Relaxed structures from a DFT study of an adlayer of N(CH3)2 on Si/Ti-terminated C54-TiSi2(131) (axes a < b < c)

They can include metastable forms and reference structures, such as a clean host or a free molecule. Learned potentials proposed many of the starting structures, and made any amorphous part.

A slab (C14H42N7Si48Ti24), relaxed in rev-vdW-DF2 with the first 36 atoms held:
135
Lattice="11.2998 0 0 -0.3276 9.7828 0 0 0 25" pbc="T T F"
Ti 2.534 0.134 6.02
Si -0.004 1.211 6
Si 8.731 2.317 6.04
Ti 6.192 3.394 6.02
Si 3.653 4.472 6
Si 1.088 5.578 6.04
Ti 9.849 6.655 6.02
Si 7.311 7.733 6
Si 4.746 8.839 6.04
Si 6.667 0.95 6.575
Si 4.103 2.057 6.615
Ti 1.564 3.134 6.596
Si 10.325 4.211 6.575
Si 7.76 5.317 6.615
Ti 5.221 6.395 6.596
Si 2.682 7.472 6.575
Si 0.117 8.578 6.615
Ti 8.879 9.656 6.596
Si 4.083 0.167 8.302
Si 1.518 1.274 8.342
Ti 10.279 2.351 8.322
Si 7.74 3.428 8.302
Si 5.175 4.535 8.342
Ti 2.636 5.612 8.322
Si 0.098 6.689 8.302
Si 8.832 7.796 8.342
Ti 6.294 8.873 8.322
Si 8.189 1.013 8.918
Ti 5.651 2.09 8.898
Si 3.112 3.168 8.878
Si 0.547 4.274 8.918
Ti 9.308 5.351 8.898
Si 6.769 6.428 8.878
Si 4.204 7.535 8.918
Ti 1.666 8.612 8.898
Si 10.427 9.69 8.878
Si 5.674 0.241 10.593
Si 0.532 2.402 10.569
Si 4.192 5.641 10.646
Ti 10.365 7.867 10.647
Si 7.848 8.896 10.604
Ti 3.086 1.327 10.726
Si 9.234 3.511 10.673
Ti 6.732 4.601 10.712
Si 1.532 6.729 10.69
Si 3.12 8.523 10.96
Si 10.81 5.414 11.148
Si 0.645 9.778 11.149
Si 7.169 2.143 11.172
Si 4.651 3.244 11.219
Ti 9.759 1.049 11.267
Ti 2.103 4.287 11.272
Si 8.298 6.501 11.278
Ti 5.751 7.55 11.347
Ti 7.159 0.295 12.82
Ti 10.875 3.551 12.776
Si 4.416 9.222 12.774
Ti 3.136 6.896 12.941
Si 0.568 7.961 12.867
Si 9.273 8.892 12.919
Si 1.98 2.387 12.961
Si 8.359 4.619 13.005
Si 5.673 5.601 13.009
Si 4.433 1.706 13.177
Si 0.999 5.536 13.261
Si 8.742 2.167 13.355
Si 11.262 0.924 13.5
Si 3.551 4.346 13.689
Ti 9.916 6.508 13.743
Si 7.313 7.539 13.651
Ti 6.365 3.248 13.841
Ti 2.203 9.639 14.168
N 10.019 1.792 14.827
H 0.031 3.511 14.824
N 2.76 7.668 14.839
H 4.887 7.524 14.944
H 4.241 9.111 15.316
H 6.855 0.011 15.375
H 9.021 0.084 15.412
C 10.508 3.034 15.414
N 7.026 7.736 15.401
C 4.036 8.026 15.428
H 9.815 8.547 15.423
H 9.694 3.754 15.534
N 3.413 4.263 15.453
H 0.803 7.314 15.463
H 2.041 2.685 15.573
H 5.029 1.745 15.729
H 4.867 5.716 15.728
H 6.927 5.691 15.733
N 10.113 6.501 15.729
C 9.291 1.041 15.849
N 6.614 3.15 15.813
C 1.82 7.145 15.82
H 1.937 6.059 15.939
H 0.332 0.488 15.971
N 2.412 0.33 16.142
H 8.366 1.577 16.087
C 6.683 8.956 16.082
C 2.478 3.467 16.203
C 9.945 7.844 16.248
C 4.21 5.089 16.325
C 7.014 6.615 16.309
H 10.968 2.836 16.394
H 8.216 4.375 16.429
C 5.726 2.194 16.451
H -0.06 4.866 16.456
H 4.06 7.801 16.502
H 1.669 4.089 16.636
C 1.114 0.568 16.727
H 5.76 8.836 16.673
H 9.882 0.893 16.769
C 7.466 3.701 16.846
C 10.615 5.683 16.817
H 1.94 7.635 16.8
H 10.845 8.152 16.802
H 7.449 9.266 16.817
H 7.919 6.551 16.936
H 9.095 7.949 16.948
H 4.375 0.239 16.995
H 6.298 1.388 16.953
H 4.838 4.48 16.992
H 3.585 5.729 16.975
H 6.153 6.687 17
H 2.985 2.978 17.052
H 1.056 1.567 17.212
H 5.12 2.668 17.248
C 3.324 0.297 17.275
H 7.987 2.907 17.422
H 9.807 5.258 17.448
H -0.052 6.283 17.499
H 0.563 9.619 17.532
H 6.874 4.27 17.594
H 3.196 1.202 17.904
H 2.775 9.22 17.946

A slab (C14H42N7Si48Ti24), relaxed in rev-vdW-DF2 with the first 36 atoms held:
135
Lattice="11.2998 0 0 -0.3276 9.7828 0 0 0 25" pbc="T T F"
Ti 2.534 0.134 6.02
Si -0.004 1.211 6
Si 8.731 2.317 6.04
Ti 6.192 3.394 6.02
Si 3.653 4.472 6
Si 1.088 5.578 6.04
Ti 9.849 6.655 6.02
Si 7.311 7.733 6
Si 4.746 8.839 6.04
Si 6.667 0.95 6.575
Si 4.103 2.057 6.615
Ti 1.564 3.134 6.596
Si 10.325 4.211 6.575
Si 7.76 5.317 6.615
Ti 5.221 6.395 6.596
Si 2.682 7.472 6.575
Si 0.117 8.578 6.615
Ti 8.879 9.656 6.596
Si 4.083 0.167 8.302
Si 1.518 1.274 8.342
Ti 10.279 2.351 8.322
Si 7.74 3.428 8.302
Si 5.175 4.535 8.342
Ti 2.636 5.612 8.322
Si 0.098 6.689 8.302
Si 8.832 7.796 8.342
Ti 6.294 8.873 8.322
Si 8.189 1.013 8.918
Ti 5.651 2.09 8.898
Si 3.112 3.168 8.878
Si 0.547 4.274 8.918
Ti 9.308 5.351 8.898
Si 6.769 6.428 8.878
Si 4.204 7.535 8.918
Ti 1.666 8.612 8.898
Si 10.427 9.69 8.878
Si 0.531 2.396 10.578
Si 4.204 5.644 10.595
Si 7.833 8.867 10.622
Si 5.561 0.243 10.672
Ti 3.043 1.365 10.695
Si 9.22 3.494 10.672
Ti 6.733 4.569 10.674
Si 1.565 6.772 10.67
Ti 10.369 7.838 10.669
Si 10.831 5.38 11.127
Si 3.183 8.654 11.093
Ti 9.756 1.015 11.205
Si 7.171 2.099 11.178
Si 0.659 9.751 11.215
Si 4.63 3.272 11.267
Ti 2.089 4.323 11.272
Si 8.299 6.469 11.262
Ti 5.758 7.555 11.384
Ti 7.087 0.215 12.833
Ti 10.789 3.521 12.771
Ti 3.153 6.752 12.763
Si 4.612 1.443 12.931
Si 5.644 5.553 12.944
Si 0.668 7.829 12.914
Si 9.239 8.868 12.895
Si 2.026 2.469 13.042
Si 8.334 4.578 12.99
Si 4.473 8.823 13.21
Si 11.221 0.913 13.402
Si 8.763 1.985 13.37
Si 1.001 5.376 13.423
Ti 2.463 0.035 13.723
Ti 9.929 6.498 13.744
Si 3.487 4.274 13.836
Si 7.345 7.405 13.831
Ti 6.338 3.171 13.859
N 10.008 1.511 14.837
H 3.423 6.86 14.776
H 7.369 0.484 14.94
H 10.917 3.476 14.89
N 2.144 5.145 14.998
N 4.634 3.773 15.209
H 4.855 7.876 15.22
H 8.772 9.48 15.347
H 5.676 0.838 15.415
H 5.148 5.796 15.358
C 2.587 6.477 15.411
H 1.782 7.213 15.399
C 10.251 2.8 15.483
H 3.664 1.935 15.59
H 9.295 3.297 15.642
N 6.911 7.738 15.565
N 2.356 0.092 15.74
C 6.726 1.071 15.655
N 7.072 2.472 15.657
N 10.291 6.58 15.713
C 9.686 0.48 15.831
H 0.874 1.556 15.842
H 1.509 3.388 15.949
H 8.758 5.157 15.898
C 5.167 4.901 15.978
C 5.572 7.92 16.047
H 0.309 8.189 16.041
C 4.176 2.735 16.14
H 10.6 0.028 16.219
C 1.575 4.454 16.161
H 6.212 4.756 16.273
H 3.497 8.472 16.268
H 0.583 4.856 16.377
H 3.033 6.44 16.415
C 1.503 0.968 16.507
H 10.759 2.683 16.453
C 9.577 5.584 16.497
H 8.793 7.787 16.471
H 5.459 8.89 16.549
H 6.934 0.617 16.64
C -0.22 7.407 16.602
H 9.116 0.901 16.668
H 5.015 2.303 16.688
C 7.746 7.851 16.738
C 2.847 9.204 16.724
H 5.301 7.164 16.811
H 3.502 3.162 16.893
H 10.221 4.765 16.859
H 4.575 5.069 16.898
C 7.369 2.918 17.008
H 7.766 3.94 17.024
H 2.209 4.611 17.049
H 2.093 1.658 17.145
H 0.865 0.399 17.215
H 0.52 6.817 17.181
H 3.809 0.144 17.285
H 7.561 8.81 17.261
H 9.139 6.021 17.409
H 10.443 7.896 17.372
H 8.127 2.272 17.499
H 7.486 7.061 17.472
H 2.221 8.687 17.486
H 6.492 2.915 17.691

A slab (C14H42N7Si48Ti24), relaxed in rev-vdW-DF2 with the first 36 atoms held:
135
Lattice="11.2998 0 0 -0.3276 9.7828 0 0 0 25" pbc="T T F"
Ti 2.534 0.134 6.02
Si -0.004 1.211 6
Si 8.731 2.317 6.04
Ti 6.192 3.394 6.02
Si 3.653 4.472 6
Si 1.088 5.578 6.04
Ti 9.849 6.655 6.02
Si 7.311 7.733 6
Si 4.746 8.839 6.04
Si 6.667 0.95 6.575
Si 4.103 2.057 6.615
Ti 1.564 3.134 6.596
Si 10.325 4.211 6.575
Si 7.76 5.317 6.615
Ti 5.221 6.395 6.596
Si 2.682 7.472 6.575
Si 0.117 8.578 6.615
Ti 8.879 9.656 6.596
Si 4.083 0.167 8.302
Si 1.518 1.274 8.342
Ti 10.279 2.351 8.322
Si 7.74 3.428 8.302
Si 5.175 4.535 8.342
Ti 2.636 5.612 8.322
Si 0.098 6.689 8.302
Si 8.832 7.796 8.342
Ti 6.294 8.873 8.322
Si 8.189 1.013 8.918
Ti 5.651 2.09 8.898
Si 3.112 3.168 8.878
Si 0.547 4.274 8.918
Ti 9.308 5.351 8.898
Si 6.769 6.428 8.878
Si 4.204 7.535 8.918
Ti 1.666 8.612 8.898
Si 10.427 9.69 8.878
Ti 3.066 1.332 10.649
Si 0.505 2.399 10.588
Si 4.176 5.647 10.643
Si 1.567 6.724 10.629
Ti 10.379 7.838 10.596
Si 7.858 8.919 10.61
Si 5.615 0.238 10.677
Si 9.214 3.505 10.692
Ti 6.707 4.594 10.702
Si 10.842 5.373 11.125
Si 3.122 8.595 11.062
Si 0.946 0.006 11.2
Si 7.192 2.127 11.247
Si 4.639 3.244 11.23
Ti 2.102 4.3 11.248
Si 8.326 6.484 11.213
Ti 5.79 7.528 11.286
Ti 9.716 1.081 11.373
Si 0.543 7.928 12.79
Si 9.379 8.867 12.835
Ti 7.155 0.236 12.946
Si 2.099 2.423 12.916
Ti 10.807 3.54 12.884
Si 8.278 4.517 12.884
Ti 3.095 6.833 12.872
Si 4.529 1.465 12.954
Si 5.663 5.637 13.023
Si 4.552 8.896 12.996
Si 0.958 5.499 13.232
Si 0.115 1.019 13.412
Si 7.412 7.487 13.474
Ti 9.826 6.494 13.643
Ti 6.189 3.182 13.703
Ti 2.19 9.695 13.747
Si 3.621 4.37 13.822
Si 8.682 2.11 13.859
H 1.943 7.123 14.538
H 10.033 4.312 14.647
H 0.133 3.11 14.737
N 6.954 8.676 14.825
H 3.729 7.047 14.857
N 0.749 0.617 15.078
H 5.218 7.547 15.092
C 10.468 3.451 15.24
H 8.774 9.674 15.232
C 2.755 7.456 15.255
H 10.604 8.63 15.3
H 1.975 2.312 15.359
H 4.123 1.511 15.52
N 9.531 2.42 15.488
N 5.814 2.756 15.586
N 3.417 4.664 15.598
N 9.589 6.381 15.629
C 5.804 8.29 15.636
N 2.756 8.839 15.555
H 1.352 4.371 15.769
H 7.54 5.889 15.77
C 7.905 9.271 15.753
C 1.391 1.597 15.947
H 5.411 5.295 15.88
H 5.183 9.161 15.869
C -0.18 9.369 15.918
H 0.347 6.655 16.039
H 7.654 3.608 16.101
H 2.536 6.839 16.134
H 7.698 0.314 16.244
C 4.816 1.958 16.241
H 10.811 3.945 16.157
C 2.234 4.49 16.402
C 4.473 5.181 16.435
C 8.421 6.035 16.408
H 8.245 8.564 16.53
H 0.603 8.865 16.488
H 10.73 0.015 16.63
H 2.074 1.09 16.632
H 0.678 2.15 16.567
C 6.778 3.165 16.577
C 10.699 6.475 16.557
H 6.132 7.815 16.579
H 5.309 1.143 16.812
C 9.462 2.133 16.923
H 4.202 6.166 16.865
H 4.231 2.542 16.982
H 8.602 5.103 16.981
C 2.97 8.994 16.989
H 2.315 3.63 17.098
H 2.058 5.372 17.051
H 8.773 1.329 17.172
H 7.088 2.285 17.166
H 10.805 5.548 17.161
H 8.188 6.802 17.178
H 3.477 0.248 17.287
H 10.444 1.84 17.32
H 6.382 3.89 17.311
H 4.641 4.519 17.301
H 10.541 7.289 17.296
H 3.849 8.414 17.332
H 9.153 3.029 17.494
H 2.114 8.623 17.594

A slab (C14H42N7Si48Ti24), relaxed in rev-vdW-DF2 with the first 36 atoms held:
135
Lattice="11.2998 0 0 -0.3276 9.7828 0 0 0 25" pbc="T T F"
Ti 2.534 0.134 6.02
Si -0.004 1.211 6
Si 8.731 2.317 6.04
Ti 6.192 3.394 6.02
Si 3.653 4.472 6
Si 1.088 5.578 6.04
Ti 9.849 6.655 6.02
Si 7.311 7.733 6
Si 4.746 8.839 6.04
Si 6.667 0.95 6.575
Si 4.103 2.057 6.615
Ti 1.564 3.134 6.596
Si 10.325 4.211 6.575
Si 7.76 5.317 6.615
Ti 5.221 6.395 6.596
Si 2.682 7.472 6.575
Si 0.117 8.578 6.615
Ti 8.879 9.656 6.596
Si 4.083 0.167 8.302
Si 1.518 1.274 8.342
Ti 10.279 2.351 8.322
Si 7.74 3.428 8.302
Si 5.175 4.535 8.342
Ti 2.636 5.612 8.322
Si 0.098 6.689 8.302
Si 8.832 7.796 8.342
Ti 6.294 8.873 8.322
Si 8.189 1.013 8.918
Ti 5.651 2.09 8.898
Si 3.112 3.168 8.878
Si 0.547 4.274 8.918
Ti 9.308 5.351 8.898
Si 6.769 6.428 8.878
Si 4.204 7.535 8.918
Ti 1.666 8.612 8.898
Si 10.427 9.69 8.878
Si 0.53 2.395 10.579
Si 4.203 5.644 10.595
Si 7.832 8.866 10.621
Si 5.561 0.243 10.672
Ti 3.042 1.364 10.695
Si 9.219 3.494 10.672
Ti 6.733 4.568 10.673
Si 1.563 6.772 10.67
Ti 10.368 7.838 10.669
Si 10.83 5.379 11.127
Si 3.181 8.652 11.091
Ti 9.754 1.014 11.206
Si 7.171 2.098 11.178
Si 0.658 9.751 11.216
Si 4.63 3.271 11.266
Ti 2.088 4.323 11.272
Si 8.298 6.468 11.263
Ti 5.757 7.554 11.384
Ti 7.086 0.213 12.833
Ti 10.787 3.519 12.772
Ti 3.151 6.751 12.763
Si 4.612 1.443 12.933
Si 5.642 5.55 12.943
Si 0.666 7.828 12.916
Si 9.237 8.867 12.895
Si 2.026 2.469 13.042
Si 8.332 4.577 12.989
Si 4.469 8.825 13.206
Si 11.218 0.912 13.404
Si 8.761 1.983 13.373
Si 0.999 5.375 13.422
Ti 2.461 0.035 13.725
Ti 9.927 6.497 13.745
Si 3.484 4.274 13.836
Si 7.342 7.404 13.826
Ti 6.337 3.171 13.862
N 10.004 1.508 14.839
H 3.413 6.863 14.777
H 7.361 0.484 14.949
H 10.908 3.476 14.89
N 2.139 5.144 14.998
N 4.632 3.773 15.208
H 4.847 7.886 15.213
H 8.769 9.477 15.349
H 5.669 0.845 15.421
H 5.143 5.798 15.356
C 2.582 6.475 15.415
H 1.775 7.209 15.408
C 10.247 2.797 15.486
H 3.664 1.935 15.592
N 6.903 7.742 15.559
N 2.357 0.087 15.743
C 6.72 1.074 15.663
N 7.069 2.475 15.663
H 9.291 3.29 15.65
N 10.286 6.579 15.714
C 9.68 0.479 15.834
H 0.875 1.552 15.835
H 1.504 3.385 15.944
H 8.755 5.153 15.894
C 5.167 4.902 15.975
C 5.565 7.926 16.041
H 0.303 8.189 16.046
C 4.173 2.737 16.141
H 10.593 0.03 16.227
C 1.567 4.452 16.159
H 6.216 4.758 16.262
H 3.49 8.462 16.284
H 0.573 4.851 16.369
H 3.031 6.433 16.417
C 1.502 0.967 16.504
H 10.761 2.68 16.453
C 9.571 5.583 16.496
H 8.784 7.783 16.469
H 5.452 8.894 16.545
C -0.227 7.406 16.605
H 6.924 0.623 16.65
H 9.105 0.901 16.667
H 5.01 2.309 16.694
C 7.736 7.849 16.735
C 2.842 9.2 16.733
H 5.291 7.167 16.802
H 3.495 3.167 16.89
H 10.215 4.766 16.862
H 4.582 5.066 16.9
C 7.365 2.923 17.013
H 7.76 3.945 17.029
H 2.197 4.608 17.049
H 2.09 1.659 17.142
H 0.862 0.401 17.213
H 0.511 6.816 17.185
H 3.804 0.14 17.293
H 7.554 8.807 17.261
H 9.128 6.02 17.406
H 10.434 7.895 17.374
H 8.123 2.279 17.505
H 7.473 7.056 17.465
H 2.21 8.69 17.494
H 6.487 2.919 17.696

A slab (C16H48N8Si48Ti24), relaxed in rev-vdW-DF2 with the first 36 atoms held:
144
Lattice="11.2998 0 0 -0.3276 9.7828 0 0 0 25" pbc="T T F"
Ti 2.534 0.134 6.02
Si -0.004 1.211 6
Si 8.731 2.317 6.04
Ti 6.192 3.394 6.02
Si 3.653 4.472 6
Si 1.088 5.578 6.04
Ti 9.849 6.655 6.02
Si 7.311 7.733 6
Si 4.746 8.839 6.04
Si 6.667 0.95 6.575
Si 4.103 2.057 6.615
Ti 1.564 3.134 6.596
Si 10.325 4.211 6.575
Si 7.76 5.317 6.615
Ti 5.221 6.395 6.596
Si 2.682 7.472 6.575
Si 0.117 8.578 6.615
Ti 8.879 9.656 6.596
Si 4.083 0.167 8.302
Si 1.518 1.274 8.342
Ti 10.279 2.351 8.322
Si 7.74 3.428 8.302
Si 5.175 4.535 8.342
Ti 2.636 5.612 8.322
Si 0.098 6.689 8.302
Si 8.832 7.796 8.342
Ti 6.294 8.873 8.322
Si 8.189 1.013 8.918
Ti 5.651 2.09 8.898
Si 3.112 3.168 8.878
Si 0.547 4.274 8.918
Ti 9.308 5.351 8.898
Si 6.769 6.428 8.878
Si 4.204 7.535 8.918
Ti 1.666 8.612 8.898
Si 10.427 9.69 8.878
Si 0.542 2.377 10.595
Si 4.178 5.654 10.607
Si 1.561 6.743 10.637
Si 7.831 8.886 10.648
Si 5.534 0.238 10.678
Ti 3.075 1.314 10.655
Si 9.213 3.503 10.685
Ti 10.377 7.84 10.661
Ti 6.74 4.626 10.763
Si 7.141 2.034 11.007
Si 10.81 5.32 11.01
Si 3.166 8.568 10.995
Si 4.669 3.216 11.153
Ti 5.7 7.584 11.228
Si 0.668 9.73 11.196
Ti 9.74 1.048 11.322
Ti 2.081 4.322 11.312
Si 8.274 6.579 11.429
Ti 7.114 0.113 12.942
Si 2.131 2.36 12.899
Ti 10.806 3.486 12.879
Ti 3.074 6.72 12.863
Si 9.317 8.836 12.923
Si 4.62 1.49 12.971
Si 8.375 2.395 12.996
Si 5.819 5.805 13.043
Si 4.377 8.863 13.041
Si 0.678 5.698 13.063
Si 0.539 8.095 13.146
Si 8.317 4.751 13.214
Si 3.832 4.327 13.308
Si 0.053 1.06 13.404
Ti 6.114 3.345 13.907
Ti 2.523 0.022 14.052
Ti 9.751 6.623 14.233
N 3.182 5.37 14.67
Si 7.224 7.02 14.803
H 8.96 1.62 14.949
N 10.94 2.277 14.852
H 1.353 4.424 14.982
H 4.406 7.046 14.963
N 0.752 8.451 14.991
N 6.819 8.865 15.002
H 5.556 0.457 15.262
H 7.182 2.018 15.31
H 1.042 6.401 15.317
H 8.814 9.446 15.32
H 11.022 0.21 15.401
H 1.641 2.198 15.426
H 3.715 2.137 15.546
C 9.665 2.207 15.546
C 2.297 4.601 15.514
C 4.173 6.088 15.454
H 2.476 7.424 15.505
H 4.742 8.571 15.455
H 10.769 4.54 15.557
H 5.114 5.549 15.552
C 5.553 9.269 15.65
H 9.233 3.201 15.697
H 2.735 3.635 15.744
C 1.408 7.356 15.683
C 0.666 2.311 15.894
N 5.739 3.433 15.867
C -0.212 9.093 15.861
C 7.898 9.337 15.894
N 3.118 0.176 16.022
H 10.238 8.452 16.052
C 6.745 2.469 16.232
H 8.069 4.788 16.153
N 10.066 6.383 16.256
H 7.962 0.508 16.351
C 3.553 1.486 16.412
H 9.763 1.716 16.535
H 0.633 3.232 16.48
H 2.095 5.113 16.465
C 10.617 5.075 16.503
H 3.779 6.31 16.456
N 6.916 6.503 16.505
H 0.534 1.489 16.609
H 8.071 8.625 16.711
H 5.664 9.363 16.737
H 6.32 1.633 16.811
H 7.577 2.885 16.828
H 1.22 7.386 16.76
H 0.26 9.355 16.817
H 4.502 1.435 16.972
H 3.933 3.709 16.994
H 0.287 5.152 17.033
C 7.624 5.333 16.989
H 2.835 1.964 17.12
C 5.013 3.835 17.078
H 9.969 4.459 17.161
H 3.043 8.137 17.152
H 5.168 4.882 17.349
C 2.84 9.203 17.274
H 5.255 7.538 17.388
H 6.956 4.665 17.534
C 10.057 7.025 17.572
C 6.247 7.144 17.633
H 8.4 5.603 17.706
H 9.348 7.856 17.661
H 5.333 3.228 17.942
H -0.243 7.411 17.85
H 1.911 9.299 17.88
H 3.648 9.598 17.92
H 6.829 7.975 18.085
H 9.809 6.301 18.369
H 6.105 6.403 18.437

A slab (C16H48N8Si48Ti24), relaxed in rev-vdW-DF2 with the first 36 atoms held:
144
Lattice="11.2998 0 0 -0.3276 9.7828 0 0 0 25" pbc="T T F"
Ti 2.534 0.134 6.02
Si -0.004 1.211 6
Si 8.731 2.317 6.04
Ti 6.192 3.394 6.02
Si 3.653 4.472 6
Si 1.088 5.578 6.04
Ti 9.849 6.655 6.02
Si 7.311 7.733 6
Si 4.746 8.839 6.04
Si 6.667 0.95 6.575
Si 4.103 2.057 6.615
Ti 1.564 3.134 6.596
Si 10.325 4.211 6.575
Si 7.76 5.317 6.615
Ti 5.221 6.395 6.596
Si 2.682 7.472 6.575
Si 0.117 8.578 6.615
Ti 8.879 9.656 6.596
Si 4.083 0.167 8.302
Si 1.518 1.274 8.342
Ti 10.279 2.351 8.322
Si 7.74 3.428 8.302
Si 5.175 4.535 8.342
Ti 2.636 5.612 8.322
Si 0.098 6.689 8.302
Si 8.832 7.796 8.342
Ti 6.294 8.873 8.322
Si 8.189 1.013 8.918
Ti 5.651 2.09 8.898
Si 3.112 3.168 8.878
Si 0.547 4.274 8.918
Ti 9.308 5.351 8.898
Si 6.769 6.428 8.878
Si 4.204 7.535 8.918
Ti 1.666 8.612 8.898
Si 10.427 9.69 8.878
Si 0.543 2.378 10.595
Si 4.179 5.654 10.606
Si 1.561 6.743 10.637
Si 7.832 8.887 10.647
Si 5.534 0.239 10.678
Ti 3.076 1.315 10.655
Si 9.213 3.503 10.685
Ti 10.377 7.841 10.66
Ti 6.741 4.626 10.763
Si 7.142 2.035 11.008
Si 10.81 5.321 11.012
Si 3.167 8.569 10.994
Si 4.669 3.217 11.154
Ti 5.702 7.585 11.228
Si 0.669 9.73 11.197
Ti 9.741 1.048 11.323
Ti 2.082 4.323 11.313
Si 8.276 6.579 11.427
Ti 7.116 0.114 12.941
Si 2.133 2.361 12.899
Ti 10.807 3.487 12.879
Ti 3.075 6.72 12.861
Si 9.317 8.835 12.921
Si 4.622 1.491 12.969
Si 8.376 2.395 12.997
Si 5.819 5.804 13.041
Si 4.378 8.863 13.041
Si 0.682 5.694 13.067
Si 0.543 8.091 13.143
Si 8.316 4.752 13.216
Si 3.833 4.329 13.311
Si 0.055 1.061 13.403
Ti 6.116 3.346 13.909
Ti 2.526 0.023 14.051
Ti 9.754 6.621 14.231
N 3.186 5.375 14.673
Si 7.225 7.017 14.799
N 10.944 2.277 14.851
H 8.963 1.623 14.952
H 1.359 4.427 14.988
H 4.418 7.044 14.97
N 0.756 8.454 14.988
N 6.82 8.863 14.999
H 5.561 0.46 15.264
H 7.186 2.022 15.308
H 1.046 6.406 15.317
H 8.815 9.449 15.313
H 11.025 0.212 15.397
H 1.648 2.213 15.417
H 3.714 2.142 15.543
C 2.301 4.608 15.52
C 4.18 6.088 15.46
H 2.481 7.428 15.504
H 4.741 8.577 15.452
C 9.672 2.206 15.55
H 10.775 4.538 15.561
H 5.118 5.543 15.559
C 5.556 9.269 15.649
H 9.243 3.199 15.708
C 1.413 7.361 15.682
H 2.741 3.644 15.756
C 0.674 2.311 15.889
N 5.742 3.435 15.871
C -0.213 9.092 15.854
C 7.9 9.338 15.888
N 3.119 0.18 16.02
H 10.236 8.449 16.037
C 6.749 2.47 16.231
H 8.078 4.787 16.151
H 7.963 0.507 16.346
N 10.072 6.383 16.254
C 3.554 1.491 16.409
H 9.773 1.709 16.535
H 0.634 3.228 16.483
H 2.098 5.124 16.468
C 10.623 5.075 16.506
H 3.785 6.311 16.462
N 6.924 6.503 16.503
H 0.553 1.482 16.597
H 8.076 8.624 16.703
H 5.667 9.36 16.737
H 6.326 1.633 16.809
H 7.582 2.885 16.827
H 1.224 7.393 16.759
H 0.253 9.35 16.814
H 4.506 1.439 16.965
H 3.939 3.709 17.002
H 0.293 5.154 17.035
C 7.631 5.332 16.986
H 2.839 1.968 17.119
C 5.019 3.833 17.085
H 9.975 4.462 17.165
H 3.042 8.144 17.154
C 2.839 9.21 17.274
H 5.176 4.88 17.358
H 5.266 7.54 17.387
H 6.963 4.664 17.53
C 10.061 7.028 17.568
C 6.257 7.144 17.632
H 8.407 5.601 17.705
H 9.355 7.862 17.653
H -0.238 7.412 17.848
H 5.342 3.223 17.946
H 1.911 9.308 17.879
H 3.648 9.605 17.92
H 6.841 7.972 18.086
H 9.808 6.308 18.366
H 6.112 6.402 18.436
